Relaxed structures from a DFT study of these cases:
- a 2-atom Rh cluster on bare TaC(100)
- a single Rh adatom on bare TaC(100)
- a 3-atom Rh cluster on bare TaC(100)
- a 4-atom Rh cluster on bare TaC(100)
- a 5-atom Rh cluster on bare TaC(100)
- a 6-atom Rh cluster on bare TaC(100)

They can include metastable forms and reference structures, such as a clean host or a free molecule. Learned potentials proposed many of the starting structures, and made any amorphous part.

A slab (C52Rh4Ta52), relaxed in RPBE with the first 52 atoms held:
108
Lattice="11.3545 0 0 0 11.3545 0 0 0 25.2" pbc="T T F"
C 0 0 2
Ta 2.184 0.437 2
C 4.367 0.873 2
Ta 6.551 1.31 2
C 8.734 1.747 2
Ta 10.918 2.184 2
C 1.747 2.62 2
Ta 3.93 3.057 2
C 6.114 3.494 2
Ta 8.298 3.93 2
C 10.481 4.367 2
Ta 1.31 4.804 2
C 3.494 5.24 2
Ta 5.677 5.677 2
C 7.861 6.114 2
Ta 10.044 6.551 2
C 0.873 6.987 2
Ta 3.057 7.424 2
C 5.24 7.861 2
Ta 7.424 8.298 2
C 9.608 8.734 2
Ta 0.437 9.171 2
C 2.62 9.608 2
Ta 4.804 10.044 2
C 6.987 10.481 2
Ta 9.171 10.918 2
Ta 0 0 4.227
C 2.184 0.437 4.227
Ta 4.367 0.873 4.227
C 6.551 1.31 4.227
Ta 8.734 1.747 4.227
C 10.918 2.184 4.227
Ta 1.747 2.62 4.227
C 3.93 3.057 4.227
Ta 6.114 3.494 4.227
C 8.298 3.93 4.227
Ta 10.481 4.367 4.227
C 1.31 4.804 4.227
Ta 3.494 5.24 4.227
C 5.677 5.677 4.227
Ta 7.861 6.114 4.227
C 10.044 6.551 4.227
Ta 0.873 6.987 4.227
C 3.057 7.424 4.227
Ta 5.24 7.861 4.227
C 7.424 8.298 4.227
Ta 9.608 8.734 4.227
C 0.437 9.171 4.227
Ta 2.62 9.608 4.227
C 4.804 10.044 4.227
Ta 6.987 10.481 4.227
C 9.171 10.918 4.227
Ta 2.194 0.439 6.431
Ta 10.918 2.188 6.407
Ta 8.295 3.913 6.429
Ta 1.323 4.805 6.442
Ta 5.667 5.67 6.419
Ta 10.054 6.548 6.418
Ta 3.064 7.434 6.435
Ta 7.413 8.303 6.422
Ta 0.436 9.166 6.415
Ta 9.158 10.927 6.427
C -0.001 0 6.504
C 4.355 0.871 6.521
Ta 6.528 1.306 6.544
C 8.735 1.745 6.52
C 1.743 2.622 6.52
Ta 3.944 3.047 6.517
C 6.12 3.5 6.539
C 10.485 4.367 6.504
C 3.494 5.245 6.52
C 7.863 6.111 6.503
C 0.878 6.988 6.502
C 5.241 7.859 6.518
C 9.605 8.733 6.501
C 2.614 9.609 6.522
Ta 4.812 10.059 6.519
C 6.994 10.476 6.54
C 6.58 1.314 8.631
C 3.916 3.084 8.645
Ta 10.483 4.379 8.598
Ta 3.483 5.267 8.65
Ta 7.877 6.123 8.594
Ta 0.875 6.983 8.602
Ta 5.245 7.837 8.646
Ta 9.623 8.727 8.593
C 4.796 10.015 8.646
Ta 11.349 11.35 8.595
C 2.156 0.434 8.748
Ta 8.772 1.752 8.656
Ta 1.697 2.628 8.655
Ta 6.161 3.553 8.729
Ta 2.574 9.587 8.654
Ta 7.052 10.439 8.729
Ta 4.286 0.859 8.764
C 10.92 2.184 8.808
C 8.308 3.942 8.783
C 1.305 4.816 8.789
C 5.694 5.688 8.795
C 10.049 6.548 8.787
C 3.052 7.421 8.802
C 7.44 8.287 8.783
C 0.432 9.174 8.796
C 9.178 10.905 8.784
Rh 6.374 1.283 10.552
Rh 4.062 2.838 10.569
Rh 4.847 10.303 10.57
Rh 4.442 0.888 12.169

A slab (C52Rh4Ta52), relaxed in PBEsol with the first 52 atoms held:
108
Lattice="11.3545 0 0 0 11.3545 0 0 0 25.2" pbc="T T F"
C 0 0 2
Ta 2.184 0.437 2
C 4.367 0.873 2
Ta 6.551 1.31 2
C 8.734 1.747 2
Ta 10.918 2.184 2
C 1.747 2.62 2
Ta 3.93 3.057 2
C 6.114 3.494 2
Ta 8.298 3.93 2
C 10.481 4.367 2
Ta 1.31 4.804 2
C 3.494 5.24 2
Ta 5.677 5.677 2
C 7.861 6.114 2
Ta 10.044 6.551 2
C 0.873 6.987 2
Ta 3.057 7.424 2
C 5.24 7.861 2
Ta 7.424 8.298 2
C 9.608 8.734 2
Ta 0.437 9.171 2
C 2.62 9.608 2
Ta 4.804 10.044 2
C 6.987 10.481 2
Ta 9.171 10.918 2
Ta 0 0 4.227
C 2.184 0.437 4.227
Ta 4.367 0.873 4.227
C 6.551 1.31 4.227
Ta 8.734 1.747 4.227
C 10.918 2.184 4.227
Ta 1.747 2.62 4.227
C 3.93 3.057 4.227
Ta 6.114 3.494 4.227
C 8.298 3.93 4.227
Ta 10.481 4.367 4.227
C 1.31 4.804 4.227
Ta 3.494 5.24 4.227
C 5.677 5.677 4.227
Ta 7.861 6.114 4.227
C 10.044 6.551 4.227
Ta 0.873 6.987 4.227
C 3.057 7.424 4.227
Ta 5.24 7.861 4.227
C 7.424 8.298 4.227
Ta 9.608 8.734 4.227
C 0.437 9.171 4.227
Ta 2.62 9.608 4.227
C 4.804 10.044 4.227
Ta 6.987 10.481 4.227
C 9.171 10.918 4.227
Ta 2.191 0.44 6.391
Ta 10.919 2.189 6.372
Ta 8.296 3.913 6.39
Ta 1.326 4.805 6.399
Ta 5.667 5.668 6.384
Ta 10.054 6.548 6.378
Ta 3.065 7.436 6.395
Ta 7.41 8.302 6.385
Ta 0.437 9.166 6.377
Ta 9.156 10.929 6.388
C 11.352 -0.001 6.46
C 4.353 0.872 6.475
Ta 6.527 1.303 6.492
C 8.736 1.746 6.473
C 1.745 2.623 6.472
Ta 3.946 3.048 6.465
C 6.122 3.498 6.489
C 10.488 4.368 6.461
C 3.495 5.248 6.474
C 7.863 6.11 6.459
C 0.879 6.986 6.46
C 5.241 7.858 6.471
C 9.604 8.735 6.458
C 2.612 9.611 6.474
Ta 4.811 10.062 6.467
C 6.993 10.474 6.49
Ta 10.483 4.38 8.521
Ta 7.877 6.124 8.517
Ta 0.876 6.982 8.524
Ta 9.624 8.727 8.516
Ta 11.348 11.35 8.518
C 6.588 1.315 8.554
Ta 8.774 1.754 8.571
Ta 1.695 2.627 8.567
C 3.908 3.089 8.563
Ta 6.165 3.558 8.637
Ta 3.484 5.266 8.568
Ta 5.245 7.837 8.563
Ta 2.573 9.586 8.568
C 4.79 10.009 8.565
Ta 7.057 10.436 8.638
C 2.154 0.434 8.669
Ta 4.272 0.857 8.669
C 10.92 2.184 8.715
C 8.308 3.941 8.694
C 1.306 4.816 8.697
C 5.697 5.689 8.703
C 10.05 6.548 8.694
C 3.052 7.422 8.709
C 7.443 8.287 8.69
C 0.432 9.174 8.703
C 9.175 10.904 8.695
Rh 6.329 1.274 10.432
Rh 4.126 2.837 10.435
Rh 4.901 10.332 10.436
Rh 4.377 0.879 11.945

A slab (C52Rh5Ta52), relaxed in r2SCAN+rVV10 with the first 52 atoms held:
109
Lattice="11.3545 0 0 0 11.3545 0 0 0 25.2" pbc="T T F"
C 0 0 2
Ta 2.184 0.437 2
C 4.367 0.873 2
Ta 6.551 1.31 2
C 8.734 1.747 2
Ta 10.918 2.184 2
C 1.747 2.62 2
Ta 3.93 3.057 2
C 6.114 3.494 2
Ta 8.298 3.93 2
C 10.481 4.367 2
Ta 1.31 4.804 2
C 3.494 5.24 2
Ta 5.677 5.677 2
C 7.861 6.114 2
Ta 10.044 6.551 2
C 0.873 6.987 2
Ta 3.057 7.424 2
C 5.24 7.861 2
Ta 7.424 8.298 2
C 9.608 8.734 2
Ta 0.437 9.171 2
C 2.62 9.608 2
Ta 4.804 10.044 2
C 6.987 10.481 2
Ta 9.171 10.918 2
Ta 0 0 4.227
C 2.184 0.437 4.227
Ta 4.367 0.873 4.227
C 6.551 1.31 4.227
Ta 8.734 1.747 4.227
C 10.918 2.184 4.227
Ta 1.747 2.62 4.227
C 3.93 3.057 4.227
Ta 6.114 3.494 4.227
C 8.298 3.93 4.227
Ta 10.481 4.367 4.227
C 1.31 4.804 4.227
Ta 3.494 5.24 4.227
C 5.677 5.677 4.227
Ta 7.861 6.114 4.227
C 10.044 6.551 4.227
Ta 0.873 6.987 4.227
C 3.057 7.424 4.227
Ta 5.24 7.861 4.227
C 7.424 8.298 4.227
Ta 9.608 8.734 4.227
C 0.437 9.171 4.227
Ta 2.62 9.608 4.227
C 4.804 10.044 4.227
Ta 6.987 10.481 4.227
C 9.171 10.918 4.227
Ta 2.203 0.431 6.391
Ta 6.54 1.302 6.394
Ta 10.922 2.193 6.377
Ta 3.93 3.062 6.392
Ta 8.292 3.949 6.392
Ta 1.307 4.827 6.406
Ta 5.674 5.68 6.443
Ta 3.061 7.422 6.45
Ta 0.444 9.151 6.394
Ta 9.165 10.906 6.376
C 0.006 0.002 6.473
C 4.368 0.879 6.483
C 8.736 1.75 6.477
C 1.745 2.623 6.475
C 6.113 3.486 6.483
C 10.481 4.364 6.483
C 3.488 5.232 6.501
C 7.859 6.102 6.504
Ta 10.032 6.558 6.472
C 0.871 6.986 6.496
C 5.24 7.861 6.466
Ta 7.427 8.288 6.465
C 9.616 8.744 6.501
C 2.615 9.613 6.504
Ta 4.809 10.041 6.46
C 6.992 10.489 6.498
Ta 11.353 0.025 8.535
Ta 8.742 1.754 8.539
Ta 1.744 2.608 8.543
Ta 4.357 0.9 8.572
Ta 6.117 3.455 8.57
Ta 10.507 4.317 8.569
Ta 3.466 5.165 8.631
C 5.677 5.636 8.601
C 10.065 6.518 8.607
Ta 0.869 6.973 8.639
C 3.036 7.417 8.56
Ta 5.22 7.855 8.641
C 7.419 8.305 8.562
Ta 2.561 9.664 8.632
C 4.795 10.072 8.614
Ta 7.018 10.563 8.636
C 2.178 0.444 8.725
C 6.56 1.315 8.736
C 10.919 2.178 8.721
C 3.922 3.05 8.735
C 8.301 3.913 8.713
C 1.307 4.79 8.735
Ta 7.868 6.028 8.692
Ta 9.654 8.809 8.654
C 0.433 9.19 8.726
C 9.182 10.932 8.711
Rh 3.188 7.484 10.448
Rh 5.666 6.112 10.487
Rh 9.695 6.847 10.468
Rh 7.424 8.297 10.46
Rh 5.021 9.626 10.491

A slab (C52Rh5Ta52), relaxed in r2SCAN+rVV10 with the first 52 atoms held:
109
Lattice="11.3545 0 0 0 11.3545 0 0 0 25.2" pbc="T T F"
C 0 0 2
Ta 2.184 0.437 2
C 4.367 0.873 2
Ta 6.551 1.31 2
C 8.734 1.747 2
Ta 10.918 2.184 2
C 1.747 2.62 2
Ta 3.93 3.057 2
C 6.114 3.494 2
Ta 8.298 3.93 2
C 10.481 4.367 2
Ta 1.31 4.804 2
C 3.494 5.24 2
Ta 5.677 5.677 2
C 7.861 6.114 2
Ta 10.044 6.551 2
C 0.873 6.987 2
Ta 3.057 7.424 2
C 5.24 7.861 2
Ta 7.424 8.298 2
C 9.608 8.734 2
Ta 0.437 9.171 2
C 2.62 9.608 2
Ta 4.804 10.044 2
C 6.987 10.481 2
Ta 9.171 10.918 2
Ta 0 0 4.227
C 2.184 0.437 4.227
Ta 4.367 0.873 4.227
C 6.551 1.31 4.227
Ta 8.734 1.747 4.227
C 10.918 2.184 4.227
Ta 1.747 2.62 4.227
C 3.93 3.057 4.227
Ta 6.114 3.494 4.227
C 8.298 3.93 4.227
Ta 10.481 4.367 4.227
C 1.31 4.804 4.227
Ta 3.494 5.24 4.227
C 5.677 5.677 4.227
Ta 7.861 6.114 4.227
C 10.044 6.551 4.227
Ta 0.873 6.987 4.227
C 3.057 7.424 4.227
Ta 5.24 7.861 4.227
C 7.424 8.298 4.227
Ta 9.608 8.734 4.227
C 0.437 9.171 4.227
Ta 2.62 9.608 4.227
C 4.804 10.044 4.227
Ta 6.987 10.481 4.227
C 9.171 10.918 4.227
Ta 2.19 0.444 6.396
Ta 6.548 1.299 6.388
Ta 10.925 2.177 6.396
Ta 3.924 3.063 6.396
Ta 8.3 3.942 6.389
Ta 1.304 4.797 6.396
Ta 3.068 7.421 6.388
Ta 0.425 9.173 6.389
C 0.007 0.002 6.482
C 4.365 0.88 6.483
C 8.737 1.751 6.482
C 1.747 2.62 6.47
C 6.111 3.49 6.482
C 10.483 4.36 6.482
C 3.487 5.239 6.482
Ta 5.684 5.694 6.453
C 7.861 6.104 6.495
Ta 10.028 6.557 6.453
C 0.877 6.984 6.482
C 5.23 7.86 6.495
Ta 7.424 8.297 6.505
C 9.618 8.735 6.495
C 2.616 9.61 6.482
Ta 4.82 10.038 6.454
C 6.987 10.491 6.495
Ta 9.164 10.901 6.453
Ta 1.747 2.62 8.548
Ta 0.034 0.032 8.569
Ta 4.335 0.907 8.569
Ta 8.747 1.786 8.567
Ta 6.101 3.455 8.567
Ta 10.513 4.333 8.569
Ta 3.46 5.208 8.569
C 5.655 5.651 8.604
C 10.07 6.528 8.605
Ta 0.912 6.974 8.567
C 7.424 8.297 8.576
Ta 2.581 9.62 8.567
C 4.778 10.067 8.604
C 9.193 10.944 8.604
C 2.184 0.443 8.735
C 6.55 1.328 8.714
C 10.924 2.183 8.735
C 3.924 3.057 8.735
C 8.298 3.913 8.714
C 1.31 4.797 8.735
Ta 7.876 6.012 8.68
C 3.039 7.424 8.714
Ta 5.139 7.845 8.68
Ta 9.709 8.75 8.68
C 0.454 9.171 8.714
Ta 6.972 10.583 8.68
Rh 5.921 6.057 10.485
Rh 9.663 6.796 10.486
Rh 7.422 8.298 10.47
Rh 5.183 9.802 10.485
Rh 8.928 10.537 10.486

A slab (C52Rh5Ta52), relaxed in r2SCAN+rVV10 with the first 52 atoms held:
109
Lattice="11.3545 0 0 0 11.3545 0 0 0 25.2" pbc="T T F"
C 0 0 2
Ta 2.184 0.437 2
C 4.367 0.873 2
Ta 6.551 1.31 2
C 8.734 1.747 2
Ta 10.918 2.184 2
C 1.747 2.62 2
Ta 3.93 3.057 2
C 6.114 3.494 2
Ta 8.298 3.93 2
C 10.481 4.367 2
Ta 1.31 4.804 2
C 3.494 5.24 2
Ta 5.677 5.677 2
C 7.861 6.114 2
Ta 10.044 6.551 2
C 0.873 6.987 2
Ta 3.057 7.424 2
C 5.24 7.861 2
Ta 7.424 8.298 2
C 9.608 8.734 2
Ta 0.437 9.171 2
C 2.62 9.608 2
Ta 4.804 10.044 2
C 6.987 10.481 2
Ta 9.171 10.918 2
Ta 0 0 4.227
C 2.184 0.437 4.227
Ta 4.367 0.873 4.227
C 6.551 1.31 4.227
Ta 8.734 1.747 4.227
C 10.918 2.184 4.227
Ta 1.747 2.62 4.227
C 3.93 3.057 4.227
Ta 6.114 3.494 4.227
C 8.298 3.93 4.227
Ta 10.481 4.367 4.227
C 1.31 4.804 4.227
Ta 3.494 5.24 4.227
C 5.677 5.677 4.227
Ta 7.861 6.114 4.227
C 10.044 6.551 4.227
Ta 0.873 6.987 4.227
C 3.057 7.424 4.227
Ta 5.24 7.861 4.227
C 7.424 8.298 4.227
Ta 9.608 8.734 4.227
C 0.437 9.171 4.227
Ta 2.62 9.608 4.227
C 4.804 10.044 4.227
Ta 6.987 10.481 4.227
C 9.171 10.918 4.227
Ta 6.56 1.301 6.392
Ta 3.927 3.041 6.396
Ta 8.314 3.929 6.396
Ta 1.3 4.795 6.392
Ta 5.678 5.678 6.378
Ta 10.054 6.561 6.392
Ta 3.039 7.428 6.396
Ta 7.427 8.315 6.396
Ta 4.794 10.054 6.392
C 0 0.001 6.462
Ta 2.174 0.434 6.48
C 4.371 0.872 6.494
C 8.729 1.756 6.505
Ta 10.921 2.175 6.48
C 1.754 2.627 6.506
C 6.119 3.494 6.479
C 10.483 4.372 6.494
C 3.494 5.236 6.479
C 7.861 6.12 6.479
C 0.871 6.985 6.494
C 5.235 7.861 6.479
C 9.6 8.73 6.505
Ta 0.433 9.182 6.48
C 2.625 9.601 6.506
C 6.984 10.483 6.494
Ta 9.18 10.923 6.48
Ta 6.102 3.504 8.544
Ta 3.503 5.253 8.544
Ta 7.851 6.103 8.544
Ta 5.252 7.852 8.544
Ta 0 0 8.644
C 2.215 0.441 8.572
Ta 4.389 0.881 8.598
C 10.913 2.216 8.572
Ta 10.474 4.39 8.598
Ta 0.88 6.966 8.598
C 0.441 9.14 8.572
Ta 6.965 10.475 8.598
C 9.139 10.914 8.571
C 6.544 1.323 8.732
Ta 8.671 1.792 8.658
Ta 1.791 2.684 8.659
C 3.938 3.068 8.719
C 8.287 3.939 8.719
C 1.322 4.811 8.732
C 5.677 5.678 8.711
C 10.032 6.545 8.732
C 3.067 7.417 8.719
C 7.416 8.288 8.72
Ta 9.563 8.672 8.658
Ta 2.683 9.564 8.658
C 4.81 10.033 8.732
Rh 1.922 0.398 10.473
Rh 10.962 1.924 10.473
Rh 0.396 9.435 10.473
Rh 9.433 10.964 10.473
Rh 0.001 0.003 12.14

A slab (C52Rh5Ta52), relaxed in RPBE with the first 52 atoms held:
109
Lattice="11.3545 0 0 0 11.3545 0 0 0 25.2" pbc="T T F"
C 0 0 2
Ta 2.184 0.437 2
C 4.367 0.873 2
Ta 6.551 1.31 2
C 8.734 1.747 2
Ta 10.918 2.184 2
C 1.747 2.62 2
Ta 3.93 3.057 2
C 6.114 3.494 2
Ta 8.298 3.93 2
C 10.481 4.367 2
Ta 1.31 4.804 2
C 3.494 5.24 2
Ta 5.677 5.677 2
C 7.861 6.114 2
Ta 10.044 6.551 2
C 0.873 6.987 2
Ta 3.057 7.424 2
C 5.24 7.861 2
Ta 7.424 8.298 2
C 9.608 8.734 2
Ta 0.437 9.171 2
C 2.62 9.608 2
Ta 4.804 10.044 2
C 6.987 10.481 2
Ta 9.171 10.918 2
Ta 0 0 4.227
C 2.184 0.437 4.227
Ta 4.367 0.873 4.227
C 6.551 1.31 4.227
Ta 8.734 1.747 4.227
C 10.918 2.184 4.227
Ta 1.747 2.62 4.227
C 3.93 3.057 4.227
Ta 6.114 3.494 4.227
C 8.298 3.93 4.227
Ta 10.481 4.367 4.227
C 1.31 4.804 4.227
Ta 3.494 5.24 4.227
C 5.677 5.677 4.227
Ta 7.861 6.114 4.227
C 10.044 6.551 4.227
Ta 0.873 6.987 4.227
C 3.057 7.424 4.227
Ta 5.24 7.861 4.227
C 7.424 8.298 4.227
Ta 9.608 8.734 4.227
C 0.437 9.171 4.227
Ta 2.62 9.608 4.227
C 4.804 10.044 4.227
Ta 6.987 10.481 4.227
C 9.171 10.918 4.227
Ta 2.2 0.433 6.425
Ta 6.541 1.302 6.427
Ta 10.921 2.192 6.41
Ta 3.93 3.062 6.425
Ta 8.292 3.945 6.425
Ta 1.307 4.822 6.439
Ta 0.443 9.154 6.429
Ta 9.165 10.909 6.409
C 0.005 0.002 6.498
C 4.367 0.876 6.51
C 8.735 1.749 6.501
C 1.746 2.623 6.5
C 6.112 3.487 6.51
C 10.48 4.365 6.51
C 3.487 5.234 6.528
Ta 5.673 5.683 6.471
C 7.859 6.104 6.533
Ta 10.032 6.556 6.497
C 0.871 6.986 6.524
Ta 3.059 7.423 6.479
C 5.24 7.86 6.507
Ta 7.427 8.289 6.486
C 9.614 8.742 6.531
C 2.617 9.612 6.531
Ta 4.809 10.037 6.488
C 6.992 10.486 6.524
Ta 0 0.022 8.588
Ta 4.358 0.902 8.63
Ta 8.741 1.753 8.59
Ta 1.744 2.61 8.597
Ta 6.117 3.453 8.628
Ta 10.502 4.316 8.625
C 3.037 7.418 8.633
C 7.422 8.306 8.631
Ta 3.461 5.171 8.686
C 5.675 5.645 8.653
Ta 7.869 6.036 8.746
C 10.058 6.525 8.668
Ta 0.869 6.975 8.693
Ta 5.228 7.857 8.716
Ta 9.647 8.802 8.703
Ta 2.565 9.66 8.685
C 4.8 10.064 8.664
Ta 7.022 10.555 8.685
C 2.178 0.446 8.795
C 6.56 1.317 8.805
C 10.918 2.177 8.791
C 3.921 3.048 8.803
C 8.301 3.911 8.778
C 1.304 4.79 8.805
C 0.435 9.189 8.795
C 9.183 10.932 8.778
Rh 5.673 5.98 10.581
Rh 9.73 6.8 10.566
Rh 3.212 7.477 10.551
Rh 7.388 8.284 10.559
Rh 4.979 9.745 10.581

A slab (C52Rh5Ta52), relaxed in PBEsol with the first 52 atoms held:
109
Lattice="11.3545 0 0 0 11.3545 0 0 0 25.2" pbc="T T F"
C 0 0 2
Ta 2.184 0.437 2
C 4.367 0.873 2
Ta 6.551 1.31 2
C 8.734 1.747 2
Ta 10.918 2.184 2
C 1.747 2.62 2
Ta 3.93 3.057 2
C 6.114 3.494 2
Ta 8.298 3.93 2
C 10.481 4.367 2
Ta 1.31 4.804 2
C 3.494 5.24 2
Ta 5.677 5.677 2
C 7.861 6.114 2
Ta 10.044 6.551 2
C 0.873 6.987 2
Ta 3.057 7.424 2
C 5.24 7.861 2
Ta 7.424 8.298 2
C 9.608 8.734 2
Ta 0.437 9.171 2
C 2.62 9.608 2
Ta 4.804 10.044 2
C 6.987 10.481 2
Ta 9.171 10.918 2
Ta 0 0 4.227
C 2.184 0.437 4.227
Ta 4.367 0.873 4.227
C 6.551 1.31 4.227
Ta 8.734 1.747 4.227
C 10.918 2.184 4.227
Ta 1.747 2.62 4.227
C 3.93 3.057 4.227
Ta 6.114 3.494 4.227
C 8.298 3.93 4.227
Ta 10.481 4.367 4.227
C 1.31 4.804 4.227
Ta 3.494 5.24 4.227
C 5.677 5.677 4.227
Ta 7.861 6.114 4.227
C 10.044 6.551 4.227
Ta 0.873 6.987 4.227
C 3.057 7.424 4.227
Ta 5.24 7.861 4.227
C 7.424 8.298 4.227
Ta 9.608 8.734 4.227
C 0.437 9.171 4.227
Ta 2.62 9.608 4.227
C 4.804 10.044 4.227
Ta 6.987 10.481 4.227
C 9.171 10.918 4.227
Ta 2.201 0.432 6.386
Ta 6.541 1.302 6.389
Ta 10.921 2.193 6.373
Ta 3.93 3.061 6.387
Ta 8.292 3.945 6.386
Ta 1.307 4.822 6.4
Ta 5.675 5.677 6.428
Ta 3.059 7.423 6.434
C 5.24 7.86 6.445
Ta 7.428 8.29 6.442
Ta 0.443 9.154 6.391
Ta 4.809 10.043 6.443
Ta 9.166 10.909 6.374
C 0.007 0.003 6.455
C 4.368 0.878 6.466
C 8.736 1.749 6.457
C 1.746 2.623 6.457
C 6.112 3.486 6.465
C 10.48 4.364 6.465
C 3.487 5.233 6.48
C 7.859 6.103 6.484
Ta 10.033 6.557 6.455
C 0.871 6.986 6.477
C 9.616 8.742 6.481
C 2.617 9.612 6.483
C 6.991 10.488 6.476
Ta 0 0.021 8.514
Ta 4.358 0.9 8.55
Ta 8.742 1.753 8.515
Ta 1.744 2.61 8.521
Ta 6.116 3.455 8.547
Ta 10.504 4.318 8.545
C 7.423 8.31 8.547
Ta 3.463 5.168 8.598
C 5.673 5.634 8.588
C 10.063 6.519 8.599
Ta 0.868 6.975 8.604
C 3.032 7.417 8.551
Ta 5.224 7.855 8.6
Ta 9.653 8.808 8.62
Ta 2.565 9.662 8.598
C 4.798 10.073 8.603
Ta 7.02 10.561 8.599
C 2.179 0.446 8.702
C 6.56 1.316 8.713
C 10.919 2.177 8.697
C 3.921 3.049 8.712
C 8.3 3.911 8.692
C 1.304 4.79 8.713
Ta 7.867 6.027 8.652
C 0.436 9.189 8.709
C 9.184 10.932 8.691
Rh 9.665 6.852 10.439
Rh 3.248 7.486 10.423
Rh 7.393 8.278 10.432
Rh 5.68 6.117 10.457
Rh 5.019 9.62 10.465

A slab (C52Rh5Ta52), relaxed in RPBE with the first 52 atoms held:
109
Lattice="11.3545 0 0 0 11.3545 0 0 0 25.2" pbc="T T F"
C 0 0 2
Ta 2.184 0.437 2
C 4.367 0.873 2
Ta 6.551 1.31 2
C 8.734 1.747 2
Ta 10.918 2.184 2
C 1.747 2.62 2
Ta 3.93 3.057 2
C 6.114 3.494 2
Ta 8.298 3.93 2
C 10.481 4.367 2
Ta 1.31 4.804 2
C 3.494 5.24 2
Ta 5.677 5.677 2
C 7.861 6.114 2
Ta 10.044 6.551 2
C 0.873 6.987 2
Ta 3.057 7.424 2
C 5.24 7.861 2
Ta 7.424 8.298 2
C 9.608 8.734 2
Ta 0.437 9.171 2
C 2.62 9.608 2
Ta 4.804 10.044 2
C 6.987 10.481 2
Ta 9.171 10.918 2
Ta 0 0 4.227
C 2.184 0.437 4.227
Ta 4.367 0.873 4.227
C 6.551 1.31 4.227
Ta 8.734 1.747 4.227
C 10.918 2.184 4.227
Ta 1.747 2.62 4.227
C 3.93 3.057 4.227
Ta 6.114 3.494 4.227
C 8.298 3.93 4.227
Ta 10.481 4.367 4.227
C 1.31 4.804 4.227
Ta 3.494 5.24 4.227
C 5.677 5.677 4.227
Ta 7.861 6.114 4.227
C 10.044 6.551 4.227
Ta 0.873 6.987 4.227
C 3.057 7.424 4.227
Ta 5.24 7.861 4.227
C 7.424 8.298 4.227
Ta 9.608 8.734 4.227
C 0.437 9.171 4.227
Ta 2.62 9.608 4.227
C 4.804 10.044 4.227
Ta 6.987 10.481 4.227
C 9.171 10.918 4.227
Ta 6.56 1.302 6.423
Ta 3.927 3.045 6.428
Ta 8.31 3.928 6.428
Ta 1.302 4.795 6.423
Ta 5.677 5.677 6.409
Ta 10.052 6.56 6.423
Ta 3.045 7.427 6.428
Ta 7.427 8.31 6.428
Ta 4.795 10.053 6.423
C 0 0 6.498
Ta 2.175 0.434 6.508
C 4.371 0.873 6.52
C 8.73 1.753 6.533
Ta 10.921 2.175 6.508
C 1.753 2.624 6.533
C 6.117 3.494 6.503
C 10.481 4.371 6.52
C 3.494 5.238 6.503
C 7.861 6.117 6.503
C 0.873 6.984 6.52
C 5.238 7.861 6.503
C 9.601 8.73 6.533
Ta 0.434 9.179 6.508
C 2.624 9.601 6.533
C 6.984 10.481 6.52
Ta 9.179 10.921 6.508
C 2.212 0.44 8.637
C 10.914 2.212 8.637
Ta 6.104 3.503 8.596
Ta 3.503 5.251 8.596
Ta 7.851 6.104 8.596
Ta 5.251 7.851 8.596
C 0.44 9.143 8.637
C 9.143 10.914 8.637
Ta 0 0 8.707
Ta 4.392 0.88 8.65
Ta 8.672 1.791 8.708
Ta 1.792 2.682 8.708
Ta 10.474 4.392 8.65
Ta 0.88 6.963 8.65
Ta 9.563 8.672 8.708
Ta 2.682 9.563 8.708
Ta 6.963 10.474 8.65
C 6.543 1.322 8.801
C 3.94 3.067 8.789
C 8.287 3.94 8.789
C 1.321 4.811 8.801
C 5.677 5.677 8.782
C 10.033 6.543 8.801
C 3.067 7.414 8.79
C 7.414 8.287 8.79
C 4.811 10.033 8.801
Rh 1.946 0.399 10.571
Rh 10.957 1.947 10.571
Rh 0.398 9.408 10.571
Rh 9.408 10.957 10.571
Rh 0 0 12.285
